Relaxed structures: I4/mmm In(110) on F-43m SiC(110)

6 cells of In(110) on 5 of SiC(110), with [1-13] along [1-11]; the film is strained by +3.1% and −2.1% in the plane and −0.9% along its normal. The learned potential PET-MAD placed the film on the substrate, for up to three pairs of terminations. DFT then relaxed up to 6 Å on each side of the interface, with the rest of the substrate held and the rest of the film rigid, and the same atoms of each slab alone.

The strained slab of I4/mmm In(110) alone (In30), relaxed in r2SCAN+rVV10:
30
Lattice="-6.1523 4.3503 0 -3.0762 -8.7007 0 0 0 22.4" pbc="T T F"
In -3.941 -6.566 6.44
In -5.479 -3.666 6.44
In -2.403 -2.216 6.44
In -7.017 -0.766 6.44
In -3.941 0.684 6.44
In -5.479 3.585 6.44
In -6.247 -5.843 8.794
In -3.171 -4.393 8.794
In -7.785 -2.943 8.794
In -4.709 -1.493 8.794
In -1.633 -0.042 8.794
In -6.247 1.408 8.794
In -3.939 -6.569 11.2
In -5.477 -3.669 11.2
In -2.401 -2.219 11.2
In -7.015 -0.768 11.2
In -3.939 0.682 11.2
In -5.477 3.582 11.2
In -6.246 -5.851 13.505
In -3.17 -4.401 13.505
In -7.784 -2.951 13.505
In -4.708 -1.501 13.505
In -1.632 -0.051 13.505
In -6.246 1.399 13.505
In -3.939 -6.572 15.836
In -5.477 -3.671 15.836
In -2.401 -2.221 15.836
In -7.015 -0.771 15.836
In -3.939 0.679 15.836
In -5.477 3.579 15.836
